Relaxed crystal structures

ThSb (Pm-3m), relaxed in r2SCAN+rVV10:
{"group": "Pm-3m", "cell": {"a": 3.858}, "sites": [["Th", "1a", 0, 0, 0], ["Sb", "1b", 0.5, 0.5, 0.5]]}

ThSb3 (P4/nmm), relaxed in r2SCAN+rVV10:
{"group": "P4/nmm", "origin": 2, "cell": {"a": 4.484, "c": 11.589}, "sites": [["Th", "2c", 0.25, 0.25, 0.333], ["Sb", "4f", 0.75, 0.25, 0.1243], ["Sb", "2c", 0.25, 0.25, 0.6113]]}

ThSbN (P4/nmm), relaxed in r2SCAN+rVV10:
{"group": "P4/nmm", "origin": 2, "cell": {"a": 4.177, "c": 7.88}, "sites": [["Th", "2c", 0.25, 0.25, 0.1398], ["N", "2a", 0.75, 0.25, 0], ["Sb", "2c", 0.25, 0.25, 0.5582]]}

ThSb2N (I4/mmm), relaxed in r2SCAN+rVV10:
{"group": "I4/mmm", "cell": {"a": 4.054, "c": 26.431}, "sites": [["Th", "4e", 0, 0, 0.2064], ["N", "4d", 0, 0.5, 0.25], ["Sb", "4e", 0, 0, 0.0743], ["Sb", "4e", 0, 0, 0.3846]]}

ThSnSb (P4/nmm), relaxed in r2SCAN+rVV10:
{"group": "P4/nmm", "origin": 2, "cell": {"a": 4.407, "c": 9.025}, "sites": [["Th", "2c", 0.25, 0.25, 0.2863], ["Sn", "2a", 0.75, 0.25, 0], ["Sb", "2c", 0.25, 0.25, 0.6477]]}

ThCSb (P4/nmm), relaxed in r2SCAN+rVV10:
{"group": "P4/nmm", "origin": 2, "cell": {"a": 4.294, "c": 8.047}, "sites": [["Th", "2c", 0.25, 0.25, 0.1414], ["C", "2a", 0.75, 0.25, 0], ["Sb", "2b", 0.75, 0.25, 0.5]]}
